Relaxed surfaces of PbSn2GeTe4 (Cm)

Miller indices refer to the conventional cell with roughly a = 15.1 Å, b = 4.4 Å, c = 7.7 Å, beta = 99.7°. A slab's termination, or an adsorbate's site, needn't be the most stable one. Unless it was free, the lattice is the bulk crystal's, which may come from another functional.

A (31-1) slab (4 Ge, 4 Pb, 8 Sn and 16 Te atoms), relaxed in r2SCAN+rVV10 with the first 16 atoms held:
32
Lattice="8.8835 0 0 -4.3905 8.9916 0 0 0 24.1269" pbc="T T F"
Pb 6.689 2.333 10.436
Ge 2.3 2.486 10.368
Te 4.335 4.423 10.444
Sn 2.239 6.903 10.36
Te -0.039 8.985 10.428
Sn -2.126 6.833 10.463
Te 0.131 4.415 10.616
Te 4.531 8.909 10.57
Sn 4.425 0.102 13.511
Ge 0.096 4.676 13.518
Sn 0.06 0.032 13.613
Te 2.147 2.184 13.578
Pb 4.484 4.524 13.586
Te 2.131 6.614 13.594
Te 6.717 2.107 13.721
Te -2.073 6.605 13.766
Te 6.508 2.125 7.324
Te 2.163 6.696 7.33
Te -2.153 6.652 7.441
Pb -0.003 0.115 7.514
Te 2.321 2.166 7.537
Sn 4.454 4.695 7.46
Ge 4.428 0.313 7.639
Sn 0.044 4.645 7.61
Te -0.012 4.421 16.455
Ge -2.11 7.017 16.514
Sn 2.237 2.421 16.557
Te -0.069 8.88 16.593
Sn 6.731 2.406 16.66
Te 4.493 4.375 16.727
Pb 2.275 6.844 16.651
Te -4.253 8.828 16.659

A (010) slab (5 Ge, 5 Pb, 10 Sn and 20 Te atoms), relaxed in r2SCAN+rVV10:
40
Lattice="7.7029 0 0 -2.5004 14.7652 0 0 0 23.2702" pbc="T T F"
Te 0.012 5.463 7.182
Te 4.906 9.233 7.212
Pb 0.116 0.194 7.259
Te 2.601 1.786 7.314
Sn 5.265 4.045 7.335
Te 2.437 13.053 7.345
Sn 0.252 11.251 7.39
Ge 2.82 7.694 7.557
Ge 3.8 0.183 9.267
Te 6.214 1.913 9.303
Sn 1.297 3.722 9.29
Pb -1.196 7.44 9.283
Sn 3.887 11.25 9.324
Te -1.237 12.98 9.336
Te 3.734 5.691 9.418
Te 1.378 9.282 9.451
Pb 0.091 0.248 11.635
Te 2.576 1.805 11.635
Sn 5.236 3.987 11.635
Te -0.05 5.513 11.635
Ge 2.86 7.747 11.635
Te 5.008 9.253 11.635
Sn 0.258 11.307 11.635
Te 2.515 12.982 11.635
Te 1.378 9.282 13.819
Te 3.734 5.691 13.852
Sn 3.887 11.25 13.946
Te -1.237 12.98 13.934
Ge 3.8 0.183 14.003
Te 6.214 1.913 13.968
Sn 1.297 3.722 13.98
Pb -1.196 7.44 13.988
Ge 2.82 7.694 15.713
Sn 5.265 4.045 15.935
Sn 0.252 11.251 15.88
Te 2.437 13.053 15.925
Pb 0.116 0.194 16.012
Te 2.601 1.786 15.956
Te 0.012 5.463 16.088
Te 4.906 9.233 16.058

A (101) slab (4 Ge, 4 Pb, 8 Sn and 16 Te atoms), relaxed in r2SCAN+rVV10 with the first 16 atoms held:
32
Lattice="4.4251 0 0 0 17.9476 0 0 0 24.2837" pbc="T T F"
Te 2.213 6.396 10.379
Te 2.213 1.885 10.454
Te 2.213 11.061 10.494
Te 2.213 15.612 10.544
Sn 0 4.029 10.619
Pb 0 8.624 10.593
Sn 0 13.149 10.626
Ge 0 17.498 10.737
Te 0 17.56 13.547
Te 0 13.048 13.623
Te 0 4.277 13.662
Te 0 8.828 13.713
Pb 2.213 1.84 13.761
Sn 2.213 6.365 13.795
Sn 2.213 15.193 13.788
Ge 2.213 10.714 13.905
Sn 2.213 1.776 7.52
Te 0 8.609 7.464
Sn 2.213 10.615 7.525
Pb 2.213 15.22 7.475
Te 0 4.355 7.562
Te 0 13.138 7.55
Ge 2.213 6.147 7.651
Te 0 17.749 7.721
Ge 0 3.976 16.48
Sn 0 17.557 16.577
Sn 0 8.384 16.682
Te 2.213 10.845 16.699
Pb 0 12.985 16.669
Te 2.213 2.207 16.843
Te 2.213 6.347 16.764
Te 2.213 15.569 16.866

A (201) slab (3 Ge, 3 Pb, 6 Sn and 12 Te atoms), relaxed in r2SCAN+rVV10 with the first 8 atoms held:
24
Lattice="4.4251 0 0 2.2126 11.6043 0 0 0 28.2125" pbc="T T F"
Ge 4.425 3.097 12.111
Te 2.213 1.229 12.44
Sn 2.213 10.487 13.192
Te 4.425 8.442 13.635
Pb 2.213 6.125 14.395
Te 4.425 3.923 14.797
Sn 2.213 1.712 15.675
Te 2.213 11.208 16.102
Ge 2.232 8.71 7.447
Te 4.447 6.963 7.59
Sn 2.223 4.476 8.423
Te 4.441 2.511 8.721
Pb 2.223 0.307 9.545
Te 2.229 9.628 10.049
Sn 4.431 7.396 10.721
Te 2.226 5.283 11.246
Ge 4.397 8.999 17.077
Te 2.201 7.156 17.432
Sn 4.4 4.682 18.074
Te 2.198 2.707 18.485
Pb 4.402 0.243 19.116
Te 4.408 9.819 19.686
Sn 2.188 7.292 20.462
Te 4.403 5.369 20.898
